Relaxed structures: amorphous SiO2/HfO2 with an oxide layer of 75% Ti and 25% Cs

Each slab has the added oxide between SiO2 below and HfO2 above. Learned potentials melted, quenched and relaxed it. DFT then relaxed only its middle, for up to 12 steps.

A slab (Cs2Hf24O109Si24Ti6), relaxed in r2SCAN:
165
Lattice="10.5 0 0 0 10.5 0 0 0 29" pbc="T T F"
O 0.666 5.363 5.02
O 9.705 2.914 5.102
O 2.442 7.147 5.39
O 10.183 0.298 5.529
O 4.953 0.424 5.461
O 7.594 1.298 5.54
O 0.193 8.203 5.627
O 2.316 9.972 5.627
Si 10.303 4.247 5.836
Si 0.956 6.766 5.844
Si 9.18 1.547 5.879
O 4.221 5.457 5.869
O 5.508 2.968 5.996
Si 6.073 1.426 6.143
O 6.653 5.391 6.134
O 4.506 8.368 6.089
Si 0.749 9.684 6.093
Si 3.874 9.891 6.164
O 9.153 5.271 6.295
Si 3.725 6.947 6.326
Si 5.353 4.503 6.513
Si 7.882 5.614 7.139
O 0.578 3.699 7.157
O 0.909 6.389 7.443
O 9.308 1.839 7.478
O 6.154 0.969 7.709
O 0.769 9.697 7.726
O 3.804 10.355 7.728
O 7.91 7.113 7.79
O 3.369 6.848 7.922
O 5.13 4.514 8.134
Si 10.492 2.656 8.253
O 7.689 4.542 8.36
O 1.204 1.643 8.631
Si 2.011 6.292 8.629
Si 4.909 0.551 8.678
Si 1.061 0.084 9.071
Si 6.332 4.515 9.233
O 2.132 4.841 9.298
O 4.229 1.901 9.362
Si 7.476 7.11 9.378
O 9.709 2.741 9.725
O 1.515 7.286 9.829
O 6.673 8.426 9.767
O 10.196 0.085 9.926
O 6.412 5.974 9.929
O 5.485 0.009 10.039
O 2.29 10.141 10.081
O 8.869 6.995 10.158
O 6.294 3.282 10.26
Si 9.578 1.392 10.687
Si 4.835 2.659 10.667
Si 5.749 9.17 10.846
O 3.99 4.014 10.926
Si 2.462 4.492 10.86
O 4.263 8.6 11.145
O 8.118 0.822 11.179
O 1.392 3.488 11.412
Si 1.507 7.09 11.444
Si 2.932 9.532 11.455
Si 9.098 7.311 11.723
O 2.522 5.875 11.753
O 9.056 8.893 11.957
O 10.349 1.588 12.082
O 4.906 1.964 12.125
O 0.072 6.706 12.077
O 1.917 8.475 12.14
O 6.535 9.471 12.214
Si 8.046 10.127 12.299
O 3.275 0.073 12.63
O 8.154 6.409 12.652
Ti 0.846 2.747 13.063
Si 3.875 1.447 13.304
Cs 5.305 5.451 13.37
O 2.625 2.453 13.532
O 8.376 0.092 13.778
O 0.197 4.287 13.783
Ti 9.233 5.432 13.899
O 7.904 4.353 14.388
O 4.63 1.289 14.72
O 0.097 1.743 14.728
O 9.402 6.659 15.167
Ti 9.128 0.584 15.368
O 7.919 1.741 15.877
Hf 7.691 3.679 16.247
O 8.882 9.399 16.321
Hf 0.795 2.679 16.416
Cs 2.383 9.224 16.368
O 2.579 1.742 16.46
Ti 4.37 1.921 16.526
O 5.662 3.403 16.581
Hf 8.276 7.254 16.72
O 9.649 3.986 16.789
O 2.057 4.316 16.775
O 7 5.692 16.858
O 10.324 0.872 17.094
O 4.823 0.661 17.724
Ti 9.492 10.091 18.131
O 9.266 6.521 18.195
O 3.99 3.061 18.337
O 7.444 8.345 18.26
O 4.524 8.439 18.267
O 7.662 0.467 18.384
O 0.286 8.83 18.376
O 0.775 2.994 18.507
O 7.691 3.523 18.473
Ti 2.417 4.327 18.496
Hf 5.668 4.42 18.521
O 3.852 5.562 18.734
Hf 6.002 9.76 18.735
Hf 9.73 4.508 18.876
O 1.071 5.54 19.092
O 6.139 6.011 19.664
O 2.487 0.636 19.814
O 9.65 0.671 19.754
Hf 7.703 1.881 19.839
Hf 4.29 7.27 19.792
Hf 0.477 7.371 19.826
Hf 4.114 1.771 19.926
Hf 0.85 1.687 20.043
Hf 7.824 7.118 19.951
O 5.869 0.705 20.177
O 5.847 3.242 20.234
O 2.394 7.957 20.261
O 9.424 3.122 20.378
O 2.464 3.216 20.395
O 9.313 5.808 20.418
O 5.96 8.485 20.41
O 9.315 8.474 20.421
O 0.654 2.034 22.029
O 4.157 2.031 22.024
O 7.655 2.035 22.024
O 0.663 7.284 22.011
O 4.157 7.282 22.022
O 7.656 7.285 22.015
O 0.662 4.559 22.213
O 4.16 4.559 22.214
O 7.66 4.562 22.212
O 0.66 9.814 22.208
O 4.161 9.81 22.221
O 7.658 9.812 22.215
Hf 2.41 3.443 22.508
Hf 5.91 3.445 22.503
Hf 9.409 3.447 22.508
Hf 2.409 8.696 22.5
Hf 5.91 8.697 22.505
Hf 9.409 8.699 22.494
Hf 0.659 0.778 23.609
Hf 4.16 0.782 23.609
Hf 7.66 0.783 23.608
Hf 0.662 6.036 23.597
Hf 4.161 6.029 23.604
Hf 7.661 6.035 23.6
O 2.409 2.075 23.984
O 5.907 2.076 23.979
O 9.403 2.079 23.985
O 2.412 4.885 24.029
O 5.911 4.883 24.028
O 9.411 4.89 24.027
O 2.404 7.328 23.974
O 5.913 7.325 23.977
O 9.411 7.33 23.965
O 2.406 10.133 24.028
O 5.912 10.133 24.036
O 9.412 10.135 24.025

A slab (Cs2Hf24O109Si24Ti6), relaxed in r2SCAN:
165
Lattice="10.5 0 0 0 10.5 0 0 0 30" pbc="T T F"
O 9.567 7.525 5.425
O 6.724 8.22 5.403
O 1.742 6.793 5.88
O 4.538 7.1 5.924
Si 8.147 7.855 6.192
Si 5.357 8.448 6.341
Si 0.199 6.823 6.403
O 7.968 3.675 6.573
O 10.166 5.298 6.652
Si 3.17 6.574 6.652
O 4.016 9.436 6.684
O 6.979 1.038 6.865
O 5.403 3.307 6.853
O 3.407 5.007 6.904
O 7.877 6.436 7.037
O 8.493 9.266 6.974
Si 6.842 2.643 7.201
Si 8.683 5.002 7.258
O 6.141 8.973 7.699
Si 7.304 10.127 7.686
Si 4.506 4.257 7.82
O 0.11 7.643 7.805
O 3.148 7.397 8.057
Si 3.329 9.028 8.132
O 1.824 9.548 8.382
O 5.345 5.358 8.733
O 6.963 2.756 8.811
O 3.683 3.305 8.831
O 8.854 4.557 8.832
Si 0.592 8.653 8.969
O 7.638 0.006 9.213
O 4.172 9.455 9.448
O 9.391 1.949 9.458
O 10.077 9.801 9.452
Si 8.348 3.183 9.587
Si 9.035 0.423 9.902
O 0.921 7.725 10.228
Si 5.609 5.72 10.312
Si 3.194 3.802 10.376
O 1.739 4.523 10.488
O 5.679 7.342 10.561
O 4.361 4.858 10.954
Si 3.823 9.425 10.99
O 7.016 5.421 11.071
O 2.79 0.122 11.187
O 8.148 3.28 11.198
O 8.769 0.453 11.479
O 3.171 2.603 11.483
O 9.764 5.241 11.555
O 3.12 8.095 11.565
Si 1.542 7.766 11.712
O 5.238 9.564 11.761
Si 8.258 4.747 11.91
Si 0.854 4.881 11.89
Si 6.104 8.194 11.89
Si 2.809 1.257 12.317
O 7.6 8.74 12.29
O 1.439 6.337 12.405
O 0.79 8.911 12.558
Si 8.155 10.231 12.771
O 1.103 3.828 13.011
O 1.392 0.984 13.112
O 5.547 7.323 13.15
O 4.096 0.973 13.28
O 6.902 0.549 13.43
O 7.969 4.92 13.509
Si 0.588 10.121 13.597
O 9.452 10.245 13.783
Cs 4.072 4.531 13.902
Si 5.413 0.475 14.125
Si 5.613 7.861 14.691
O 5.281 9.448 14.701
O 1.275 9.727 15.01
Ti 7.882 5.728 15.227
O 7.066 7.376 15.224
O 5.346 1.551 15.335
Cs 0.594 3.347 15.581
O 4.506 7.047 15.558
O 9.514 6.127 15.976
O 7.121 4.752 16.47
O 2.792 0.943 16.661
O 10.323 0.679 16.753
Ti 4.278 1.947 16.76
O 3.579 3.583 16.785
Ti 1.39 10.202 16.752
O 7.403 2.134 16.974
O 7.393 9.864 17.153
Ti 8.506 0.779 17.276
Ti 3.968 7.285 17.304
O 0.3 8.597 17.389
O 3.048 8.822 17.366
Ti 9.969 6.991 17.516
Hf 7.129 3.674 18.297
O 3.126 6.018 18.282
O 5.08 2.431 18.435
O 5.248 7.821 18.544
O 0.539 5.943 18.56
O 9.059 2.572 18.696
O 8.775 7.825 18.733
Hf 3.654 4.026 18.868
O 8.566 5.092 18.922
O 1.621 0.159 18.959
O 1.671 3.232 18.954
O 5.512 4.935 18.956
Hf 6.909 9.274 19.048
O 5.186 10.385 19.039
O 8.738 10.498 19.077
Hf 10.361 4.006 19.33
Hf 3.427 9.285 19.422
O 1.694 8.255 19.498
Hf 10.443 9.201 19.505
O 6.97 2.556 20.198
Hf 5.274 1.416 20.403
Hf 5.299 6.442 20.39
Hf 8.708 1.468 20.515
Hf 1.75 1.582 20.45
O 3.58 2.58 20.458
Hf 8.579 6.528 20.469
Hf 1.746 6.572 20.451
O 6.924 7.78 20.452
O 3.71 7.764 20.688
O 10.45 2.594 20.808
O 3.385 5.231 20.774
O 10.254 7.745 20.83
O 3.395 0.127 20.942
O 6.979 0.053 20.875
O 0.01 5.239 20.937
O 10.455 0.095 20.968
O 6.968 5.35 21.038
O 1.702 1.206 22.587
O 5.214 1.207 22.584
O 8.707 1.212 22.584
O 1.71 6.455 22.579
O 5.205 6.457 22.581
O 8.706 6.46 22.578
O 1.708 3.926 22.775
O 5.207 3.928 22.771
O 8.707 3.933 22.779
O 1.705 9.178 22.776
O 5.206 9.18 22.78
O 8.706 9.183 22.775
Hf 3.457 5.044 23.062
Hf 6.956 5.046 23.061
Hf 10.458 5.044 23.061
Hf 3.456 10.292 23.067
Hf 6.956 10.298 23.069
Hf 10.456 10.298 23.068
Hf 1.706 2.459 24.169
Hf 5.208 2.46 24.166
Hf 8.707 2.46 24.17
Hf 1.705 7.705 24.165
Hf 5.205 7.707 24.168
Hf 8.705 7.71 24.163
O 3.459 1.163 24.536
O 6.96 1.165 24.544
O 10.454 1.164 24.544
O 3.457 6.411 24.537
O 6.955 6.414 24.536
O 10.459 6.414 24.533
O 3.457 3.605 24.592
O 6.954 3.608 24.59
O 10.458 3.607 24.593
O 3.453 8.854 24.595
O 6.956 8.856 24.593
O 10.454 8.855 24.592

A slab (Cs2Hf24O109Si24Ti6), relaxed in r2SCAN:
165
Lattice="10.5 0 0 0 10.5 0 0 0 30" pbc="T T F"
O 8.241 4.316 5.496
O 5.349 4.508 5.629
O 0.232 5.026 5.615
O 10.277 2.437 6.018
O 2.716 5.594 6.029
O 0.695 7.567 6.086
Si 9.689 3.949 6.202
Si 6.854 4.629 6.311
O 0.072 10.287 6.264
Si 1.188 6.043 6.433
O 2.595 9.152 6.445
O 8.18 1.117 6.458
Si 3.985 4.705 6.554
O 5.634 1.477 6.678
Si 9.772 1.103 6.816
O 3.477 3.138 6.793
O 6.851 6.189 6.821
Si 0.996 9.025 6.752
O 5.046 8.304 7.257
Si 7.044 1.832 7.373
Si 4.295 1.884 7.49
O 6.988 3.467 7.462
Si 3.743 9.258 7.594
O 3.729 0.395 7.807
O 9.613 4.097 7.829
O 4.532 5.652 7.805
Si 5.669 6.847 7.76
O 0.929 5.877 8.044
O 0.747 9.041 8.363
O 9.845 1.242 8.467
O 7.288 1.22 8.869
O 4.702 2.615 8.874
Si 10.188 5.199 8.867
O 3.22 8.6 8.987
O 8.946 6.193 9.152
O 6.398 7.083 9.185
Si 8.752 1.084 9.648
Si 1.72 8.703 9.596
Si 7.568 6.33 10.025
O 0.048 4.534 10.262
O 1.23 7.349 10.332
O 6.952 4.873 10.358
Si 4.568 2.554 10.488
O 9.3 2.232 10.642
O 8.811 10.265 10.615
O 1.662 9.885 10.687
O 3.358 3.581 10.934
O 4.099 1.085 10.997
O 6.029 2.759 11.223
Si 9.918 3.52 11.361
O 7.783 6.966 11.498
Si 6.921 4.047 11.747
Si 1.161 6.915 11.892
O 2.157 5.673 12.099
O 0.843 3.335 12.194
O 8.546 3.971 12.184
Si 2.37 4.059 12.153
Si 9.069 10.225 12.248
Si 1.513 9.816 12.3
O 10.187 6.505 12.363
Si 4.212 0.557 12.524
O 0.126 0.067 12.643
O 1.599 8.241 12.742
Si 8.749 7.153 12.801
O 5.464 10.083 12.792
O 8.122 0.832 12.937
O 8.839 8.768 12.895
O 2.761 0.041 12.999
O 6.021 4.574 13.006
O 3.158 3.787 13.524
O 4.713 1.726 13.555
Ti 6.543 0.782 13.874
Ti 4.946 3.541 14.146
O 8.353 6.477 14.205
Cs 4.223 7.659 14.722
O 6.637 2.534 14.756
Cs 0.079 2.912 14.957
O 6.857 10.152 15.155
O 4.513 4.164 15.791
O 2.325 9.468 15.999
Ti 8.479 6.115 16.081
O 2.851 1.773 16.339
O 7.346 4.673 16.424
Ti 6.94 2.822 16.636
O 9.972 5.36 16.66
O 8.444 7.898 16.671
O 8.249 1.444 16.868
Hf 7.377 9.517 16.932
O 0.394 0.99 17.024
O 5.494 1.825 17.043
Ti 3.309 3.298 16.998
Ti 2.174 0.139 17.146
O 5.765 8.444 17.096
O 1.759 4.042 17.503
Si 9.583 1.269 17.867
O 3.788 0.011 18.581
Hf 0.229 4.971 18.612
O 9.115 10.292 18.576
O 9.582 2.734 18.664
O 6.742 3.215 18.693
O 1.399 6.668 18.693
O 1.4 9.718 18.673
O 4.043 3.165 18.802
O 6.666 6.415 18.833
O 6.515 10.113 18.788
O 4.178 6.431 18.859
O 9.423 6.614 18.896
Hf 5.362 1.335 19.035
Hf 5.467 8.102 19.041
Hf 0.224 8.242 19.233
Hf 5.533 4.816 19.328
O 1.639 4.678 20.194
O 1.66 1.397 20.269
Hf 8.228 3.007 20.321
Hf 2.748 6.515 20.277
Hf 8.06 6.52 20.348
Hf 2.67 10.129 20.282
Hf 2.717 2.992 20.436
Hf 7.993 10.189 20.385
O 6.842 1.403 20.476
O 6.941 8.302 20.458
O 9.456 4.723 20.598
O 4.125 8.413 20.624
O 6.916 4.762 20.736
O 1.595 8.244 20.692
O 4.181 1.348 20.785
O 4.159 4.814 20.844
O 9.41 8.439 20.77
O 9.293 1.288 20.871
O 3.017 3.076 22.446
O 8.267 3.07 22.447
O 3.016 6.571 22.446
O 8.266 6.574 22.446
O 3.015 10.07 22.445
O 8.265 10.072 22.447
O 0.297 3.071 22.642
O 5.545 3.071 22.644
O 0.295 6.567 22.643
O 5.545 6.573 22.641
O 0.293 10.07 22.643
O 5.546 10.072 22.643
Hf 4.433 1.321 22.927
Hf 9.682 1.321 22.929
Hf 4.431 4.822 22.929
Hf 9.681 4.819 22.929
Hf 4.431 8.323 22.928
Hf 9.681 8.319 22.928
Hf 1.769 3.071 24.032
Hf 7.019 3.071 24.033
Hf 1.769 6.568 24.032
Hf 7.017 6.572 24.031
Hf 1.768 10.069 24.03
Hf 7.019 10.071 24.034
O 3.065 1.323 24.398
O 8.316 1.324 24.404
O 3.065 4.824 24.405
O 8.313 4.822 24.401
O 3.066 8.321 24.403
O 8.316 8.322 24.405
O 0.624 1.321 24.455
O 5.873 1.321 24.458
O 0.622 4.819 24.459
O 5.872 4.823 24.456
O 0.624 8.319 24.453
O 5.874 8.324 24.455

A slab (Cs2Hf24O109Si24Ti6), relaxed in r2SCAN:
165
Lattice="10.5 0 0 0 10.5 0 0 0 29" pbc="T T F"
O 6.974 1.133 5.154
O 4.211 0.313 5.335
O 9.504 0.503 5.344
O 8.792 3.213 5.344
O 1.548 0.157 5.378
Si 8.408 1.641 5.742
O 10.424 8.464 5.872
Si 5.689 0.572 6.005
O 9.564 5.928 5.992
Si 0.152 10.073 6.037
Si 2.854 0.858 6.05
O 3.076 2.492 6.125
Si 8.686 4.574 6.289
O 7.142 5.053 6.271
O 6.045 9.573 6.499
Si 9.586 7.378 6.769
O 4.683 4.481 6.887
O 8.088 7.968 6.868
O 5.433 1.809 7.041
Si 4.251 2.934 7.187
Si 5.97 5.375 7.334
O 8.391 1.663 7.377
O 5.741 6.997 7.413
Si 6.633 8.383 7.412
O 2.651 0.529 7.66
O 0.504 2.255 7.715
O 0.215 10.229 7.673
O 9.149 4.119 7.783
Si 9.465 2.589 8.179
Si 1.196 0.878 8.294
O 10.138 7.206 8.302
O 3.826 2.789 8.726
O 6.43 4.784 8.77
O 6.766 9.087 8.854
O 9.449 2.289 9.772
Si 0.072 7.211 9.834
O 1.222 0.972 9.902
O 1.347 8.245 9.99
O 0.645 5.75 10.237
O 4.208 8.731 10.163
Si 5.837 9.139 10.24
Si 3.907 3.204 10.283
Si 6.436 4.356 10.325
O 2.462 3.902 10.508
O 6.811 2.829 10.724
O 4.87 4.474 10.709
Si 10.495 1.573 10.796
O 9.228 7.4 10.796
Si 2.787 8.194 10.813
O 6.014 0.079 10.907
O 4.392 1.928 11.114
Si 1.963 5.318 11.068
O 7.406 5.417 11.096
O 2.968 6.595 11.125
O 6.565 7.96 11.112
Si 7.782 6.959 11.439
O 9.868 0.32 11.587
Si 6.101 1.588 11.626
O 0.453 2.631 11.915
O 2.39 9.032 12.149
O 7.574 1.162 12.493
O 1.513 4.965 12.585
Si 8.88 0.356 12.876
Si 1.113 3.474 13.111
O 7.823 6.944 13.1
O 5.552 2.155 13.151
O 8.712 9.28 13.282
O 2.476 2.794 13.649
Si 2.7 9.356 13.704
O 3.686 0.113 13.774
Ti 4.013 1.851 13.968
Cs 0.233 6.968 13.973
Si 7.754 8.261 14.072
O 9.682 0.905 14.202
O 3.373 7.987 14.244
O 0.014 3.754 14.261
Cs 6.95 4.286 14.409
O 6.346 8.989 14.351
O 1.366 9.672 14.611
O 3.735 5.151 14.966
Ti 0.289 0.37 15.536
Ti 3.534 6.836 15.608
O 8.187 7.886 15.614
O 4.38 2.421 15.72
O 1.347 1.666 16.01
O 8.8 2.521 16.14
Ti 10.163 3.761 16.06
O 9.258 5.34 16.237
Ti 6.204 9.058 16.191
O 4.906 10.201 16.22
Ti 3.242 3.96 16.297
O 1.897 6.925 16.338
O 5.181 7.387 16.348
O 1.5 4.226 16.547
O 7.034 0.175 17.439
O 10.242 0.291 17.463
Hf 4.953 1.22 17.535
Hf 8.6 6.832 17.458
O 3.923 5.201 17.579
O 3.075 0.242 17.823
O 10.221 8.154 17.787
Hf 8.417 1.713 17.919
O 6.866 8.184 17.923
O 3.337 2.726 17.962
O 6.571 2.663 17.963
O 10.333 2.887 18.02
Hf 1.536 1.551 18.155
O 7.056 5.646 18.225
Hf 1.351 6.937 18.257
O 3.321 7.826 18.318
Hf 5.219 6.839 18.404
O 9.935 5.86 18.693
O 5.101 0.131 19.295
O 1.763 5.345 19.429
Hf 3.271 9.505 19.421
Hf 10.178 9.504 19.371
Hf 6.91 9.579 19.442
O 8.576 0.338 19.544
Hf 6.631 4.059 19.458
Hf 3.43 4.158 19.458
Hf 10.485 4.184 19.537
O 1.383 0.163 19.614
O 8.52 3.218 19.791
O 5.033 5.416 19.824
O 1.615 2.867 19.906
O 1.401 8.189 19.893
O 5.196 8.205 19.945
O 8.54 8.254 19.924
O 5.019 2.899 19.995
O 3.294 4.114 21.582
O 6.805 4.111 21.585
O 10.302 4.113 21.585
O 3.297 9.361 21.577
O 6.806 9.361 21.579
O 10.3 9.362 21.578
O 3.296 1.584 21.777
O 6.802 1.584 21.774
O 10.298 1.585 21.779
O 3.3 6.833 21.777
O 6.798 6.832 21.773
O 10.297 6.832 21.777
Hf 1.547 2.7 22.068
Hf 5.049 2.698 22.061
Hf 8.55 2.702 22.066
Hf 1.548 7.947 22.059
Hf 5.05 7.948 22.062
Hf 8.549 7.949 22.06
Hf 3.297 0.109 23.164
Hf 6.801 0.113 23.164
Hf 10.298 0.11 23.165
Hf 3.297 5.362 23.169
Hf 6.798 5.364 23.168
Hf 10.298 5.362 23.171
O 1.55 4.066 23.544
O 5.045 4.067 23.532
O 8.553 4.067 23.543
O 1.551 9.313 23.534
O 5.05 9.316 23.532
O 8.552 9.316 23.535
O 1.547 1.255 23.594
O 5.049 1.257 23.586
O 8.548 1.259 23.593
O 1.547 6.509 23.592
O 5.05 6.509 23.595
O 8.544 6.511 23.591

A slab (Cs2Hf24O109Si24Ti6), relaxed in r2SCAN:
165
Lattice="10.5 0 0 0 10.5 0 0 0 29" pbc="T T F"
O 3.003 5.303 5.051
O 2.218 7.992 5.084
O 0.328 6.162 5.284
O 0.389 10.054 5.321
O 3.007 0.001 5.613
O 3.948 2.685 5.604
Si 1.937 6.441 5.589
O 8.006 0.011 5.742
O 5.602 4.932 5.831
O 9.13 8.247 5.81
Si 1.809 9.397 5.846
Si 4.059 4.326 5.896
O 8.254 5.712 6.048
Si 9.46 9.825 6.105
Si 9.542 6.713 6.162
Si 3.913 1.186 6.323
O 5.473 0.71 6.479
Si 6.841 5.403 6.828
Si 6.946 0.243 6.985
O 2.064 6.485 7.214
O 3.537 4.511 7.377
O 1.465 8.93 7.409
O 9.767 10.467 7.595
O 6.519 6.773 7.651
O 10.076 6.903 7.688
O 3.166 1.264 7.768
O 7.665 1.368 7.936
O 7.048 4.171 7.883
O 6.835 9.361 7.855
Si 1.074 7.456 8.049
O 0.946 4.341 8.195
Si 2.414 4.997 8.467
Si 9.141 1.09 8.611
Si 6.793 7.977 8.71
O 10.055 2.446 8.847
Si 3.623 1.201 9.334
Si 10.411 3.88 9.363
O 1.717 6.352 9.396
Si 7.416 4.112 9.457
O 0.662 8.363 9.534
O 8.989 4.633 9.627
O 8.1 7.756 9.625
O 5.468 8.086 9.647
O 5.05 1.864 9.664
O 3.69 10.1 9.654
O 3.116 4.355 9.792
O 9.137 0.37 10.06
O 7.286 2.715 10.228
O 6.439 5.15 10.22
O 2.474 1.873 10.286
Si 4.916 9.4 10.422
Si 0.956 7.258 10.63
O 6.148 10.389 10.625
Si 2.352 3.389 10.843
O 0.751 3.833 10.779
Si 6.26 1.547 10.902
Si 8.527 7.627 11.179
O 10.012 6.879 11.338
Si 8.795 0.199 11.623
O 4.585 6.347 11.572
Si 6.093 5.751 11.672
O 2.07 7.328 11.809
O 4.296 8.896 11.856
O 8.635 9.075 11.905
O 7.583 1.16 12.023
O 7.359 6.769 11.956
O 5.284 2.038 12.165
Si 3.639 7.454 12.238
O 2.943 3.643 12.324
O 10.024 0.685 12.629
O 5.962 4.66 12.872
Cs 8.961 3.861 12.954
Ti 4.596 3.34 13.117
O 3.759 7.472 13.846
O 6.452 9.311 13.985
Si 10.129 0.603 14.245
O 3.647 10.488 14.202
Ti 4.689 9.037 14.356
O 9.567 9.652 14.71
O 1.154 1.006 14.778
O 4.298 2.824 14.801
O 7.856 6.927 14.777
Ti 7.913 8.731 14.861
O 9.446 1.839 15.078
Cs 0.991 6.848 15.096
Ti 2.733 0.449 15.692
O 5.318 4.992 15.949
Ti 6.961 5.712 15.906
O 8.104 4.4 16.107
O 4.725 8.875 16.134
O 1.222 3.826 16.16
Ti 0.347 2.298 16.302
O 2.017 9.432 16.307
O 7.505 8.938 16.582
Hf 4.781 3.227 16.735
O 4.278 1.118 16.803
O 1.709 1.358 17.324
O 7.086 6.098 17.726
O 9.932 3.049 17.775
O 2.703 6.046 17.788
Hf 4.917 9.9 17.796
O 9.927 0.474 17.896
O 10.078 8.417 17.871
O 6.403 3.151 17.995
O 10.136 5.586 18.028
O 6.686 0.306 18.109
Hf 1.163 9.757 18.117
O 3.371 3.363 18.151
Hf 8.377 4.413 18.175
Hf 1.491 4.497 18.175
Hf 8.422 9.645 18.198
O 3.135 10.132 18.673
O 4.982 8.176 18.97
Hf 2.888 1.641 19.277
Hf 3.164 7.006 19.415
Hf 10.135 7.05 19.406
O 1.467 8.188 19.436
Hf 6.725 1.783 19.483
Hf 10.064 1.857 19.49
Hf 6.524 6.905 19.488
O 8.145 8.205 19.539
O 1.293 3.006 19.602
O 8.361 3.036 19.707
O 4.825 1.102 19.828
O 1.159 0.488 19.912
O 1.365 5.723 19.948
O 8.302 5.686 19.914
O 8.37 0.489 19.951
O 4.83 5.799 19.958
O 3.062 1.683 21.594
O 6.559 1.683 21.59
O 10.06 1.685 21.591
O 3.063 6.93 21.577
O 6.566 6.934 21.576
O 10.069 6.931 21.575
O 3.066 4.401 21.777
O 6.564 4.404 21.769
O 10.065 4.403 21.774
O 3.064 9.655 21.781
O 6.563 9.657 21.785
O 10.066 9.657 21.779
Hf 1.314 0.272 22.073
Hf 4.813 0.273 22.077
Hf 8.315 0.273 22.074
Hf 1.316 5.518 22.057
Hf 4.815 5.52 22.056
Hf 8.315 5.521 22.055
Hf 3.065 2.936 23.175
Hf 6.564 2.939 23.17
Hf 10.062 2.937 23.173
Hf 3.064 8.179 23.165
Hf 6.565 8.181 23.166
Hf 10.066 8.18 23.162
O 1.31 1.638 23.547
O 8.312 1.643 23.546
O 1.314 6.882 23.533
O 4.818 6.888 23.528
O 8.317 6.888 23.528
O 4.816 1.641 23.55
O 1.315 4.081 23.591
O 4.816 4.085 23.591
O 8.311 4.087 23.589
O 1.314 9.325 23.594
O 4.811 9.328 23.6
O 8.317 9.329 23.595
